Relaxed structures from a DFT study of As on Rh's site at the coherent twin boundary on (111) in Rh (Fm-3m)

They can include metastable forms and reference structures, such as a clean host or a free molecule. Learned potentials proposed many of the starting structures, and made any amorphous part.

A guest at one site (AsRh191), relaxed in r2SCAN:
192
Lattice="8.0634 -4.6554 0 0 9.3109 0 0 0 35.1183" pbc="T T T"
Rh 4.032 -2.328 -0.002
Rh 6.721 -2.33 -0.002
As 0 0 -0.002
Rh 2.685 0 -0.002
Rh 5.376 0 -0.002
Rh 1.343 2.326 -0.002
Rh 4.032 2.328 -0.002
Rh 6.721 2.33 -0.002
Rh 0 4.655 -0.002
Rh 2.688 4.655 -0.002
Rh 5.378 4.655 -0.002
Rh 1.343 6.985 -0.002
Rh 5.375 -3.103 2.195
Rh 1.346 -0.777 2.201
Rh 4.034 -0.78 2.194
Rh 6.722 -0.771 2.194
Rh 0 1.554 2.201
Rh 2.689 1.552 2.195
Rh 5.371 1.552 2.194
Rh 1.342 3.884 2.194
Rh 4.029 3.875 2.194
Rh 6.718 3.879 2.201
Rh 0 6.206 2.195
Rh 2.693 6.207 2.194
Rh 6.721 -3.88 4.395
Rh 2.692 -1.554 4.4
Rh 5.38 -1.552 4.391
Rh 1.343 0.775 4.395
Rh 4.029 0.772 4.391
Rh 6.718 0.78 4.391
Rh 0 3.109 4.4
Rh 2.683 3.103 4.391
Rh 5.371 3.101 4.4
Rh 1.346 5.436 4.391
Rh 4.035 5.428 4.391
Rh 0 7.761 4.395
Rh 4.03 -2.327 6.575
Rh 6.719 -2.328 6.582
Rh 0 0 6.578
Rh 2.688 0.001 6.582
Rh 5.376 0 6.58
Rh 1.345 2.328 6.582
Rh 4.033 2.329 6.575
Rh 6.72 2.327 6.582
Rh 0 4.654 6.575
Rh 2.688 4.655 6.58
Rh 5.375 4.656 6.582
Rh 1.343 6.982 6.582
Rh 5.376 -3.104 8.777
Rh 1.344 -0.776 8.779
Rh 4.032 -0.776 8.78
Rh 6.72 -0.776 8.78
Rh 0 1.552 8.779
Rh 2.688 1.552 8.777
Rh 5.376 1.552 8.78
Rh 1.344 3.879 8.78
Rh 4.032 3.88 8.78
Rh 6.72 3.88 8.779
Rh 0 6.207 8.777
Rh 2.688 6.207 8.78
Rh 4.032 -2.328 10.979
Rh 6.72 -2.327 10.98
Rh 0 0 10.979
Rh 2.688 0 10.98
Rh 5.376 0 10.978
Rh 1.344 2.328 10.98
Rh 4.032 2.328 10.979
Rh 6.719 2.328 10.98
Rh 0 4.656 10.979
Rh 2.688 4.655 10.978
Rh 5.375 4.655 10.98
Rh 1.344 6.983 10.98
Rh 6.719 -3.879 13.166
Rh 2.688 -1.552 13.166
Rh 5.376 -1.552 13.166
Rh 1.344 0.776 13.166
Rh 4.032 0.776 13.166
Rh 6.719 0.776 13.166
Rh 0 3.103 13.166
Rh 2.688 3.104 13.166
Rh 5.376 3.104 13.166
Rh 1.344 5.431 13.166
Rh 4.032 5.431 13.166
Rh 0 7.759 13.166
Rh 5.376 -3.104 15.362
Rh 1.344 -0.776 15.362
Rh 4.032 -0.776 15.362
Rh 6.72 -0.776 15.362
Rh 0 1.552 15.362
Rh 2.687 1.552 15.362
Rh 5.375 1.552 15.362
Rh 1.344 3.88 15.362
Rh 4.032 3.879 15.362
Rh 6.719 3.879 15.362
Rh 0 6.208 15.362
Rh 2.688 6.207 15.362
Rh 4.032 -2.328 17.557
Rh 6.72 -2.328 17.557
Rh 0 0 17.557
Rh 2.688 0 17.557
Rh 5.376 0 17.557
Rh 1.344 2.328 17.557
Rh 4.032 2.328 17.557
Rh 6.72 2.328 17.557
Rh 0 4.655 17.557
Rh 2.688 4.655 17.557
Rh 5.376 4.655 17.557
Rh 1.344 6.983 17.557
Rh 6.719 -3.879 19.752
Rh 2.687 -1.552 19.752
Rh 5.375 -1.552 19.752
Rh 1.344 0.776 19.752
Rh 4.032 0.776 19.752
Rh 6.72 0.776 19.752
Rh 0 3.103 19.752
Rh 2.688 3.104 19.752
Rh 5.376 3.104 19.752
Rh 1.344 5.431 19.752
Rh 4.032 5.432 19.752
Rh 0 7.759 19.752
Rh 5.376 -3.104 21.948
Rh 1.344 -0.776 21.948
Rh 4.032 -0.776 21.948
Rh 6.719 -0.776 21.948
Rh 0 1.552 21.948
Rh 2.688 1.552 21.948
Rh 5.376 1.552 21.948
Rh 1.344 3.88 21.948
Rh 4.032 3.88 21.948
Rh 6.719 3.879 21.948
Rh 0 6.207 21.948
Rh 2.688 6.207 21.948
Rh 4.032 -2.328 24.135
Rh 6.719 -2.328 24.134
Rh 0 0 24.135
Rh 2.688 0 24.134
Rh 5.376 0 24.136
Rh 1.344 2.328 24.134
Rh 4.032 2.328 24.135
Rh 6.72 2.327 24.134
Rh 0 4.655 24.135
Rh 2.688 4.655 24.136
Rh 5.375 4.656 24.134
Rh 1.344 6.983 24.134
Rh 6.72 -3.88 26.335
Rh 2.688 -1.552 26.336
Rh 5.376 -1.552 26.333
Rh 1.344 0.776 26.335
Rh 4.032 0.776 26.333
Rh 6.72 0.776 26.333
Rh 0 3.104 26.336
Rh 2.688 3.103 26.333
Rh 5.376 3.104 26.336
Rh 1.344 5.431 26.333
Rh 4.032 5.431 26.333
Rh 0 7.759 26.335
Rh 4.033 -2.329 28.539
Rh 6.72 -2.327 28.532
Rh 0 0 28.536
Rh 2.688 -0.001 28.532
Rh 5.376 0 28.534
Rh 1.343 2.329 28.532
Rh 4.03 2.327 28.539
Rh 6.719 2.328 28.532
Rh 0 4.657 28.539
Rh 2.688 4.655 28.534
Rh 5.375 4.654 28.532
Rh 1.345 6.983 28.532
Rh 5.371 -3.101 30.714
Rh 1.343 -0.775 30.719
Rh 4.029 -0.772 30.723
Rh 6.718 -0.78 30.723
Rh 0 1.55 30.719
Rh 2.692 1.554 30.714
Rh 5.38 1.552 30.723
Rh 1.346 3.875 30.723
Rh 4.035 3.883 30.723
Rh 6.721 3.88 30.719
Rh 0 6.202 30.714
Rh 2.683 6.208 30.723
Rh 6.718 -3.879 32.913
Rh 2.689 -1.552 32.918
Rh 5.371 -1.552 32.92
Rh 1.346 0.777 32.913
Rh 4.034 0.78 32.92
Rh 6.722 0.771 32.92
Rh 0 3.105 32.918
Rh 2.693 3.104 32.92
Rh 5.375 3.103 32.918
Rh 1.342 5.427 32.92
Rh 4.029 5.436 32.92
Rh 0 7.757 32.913
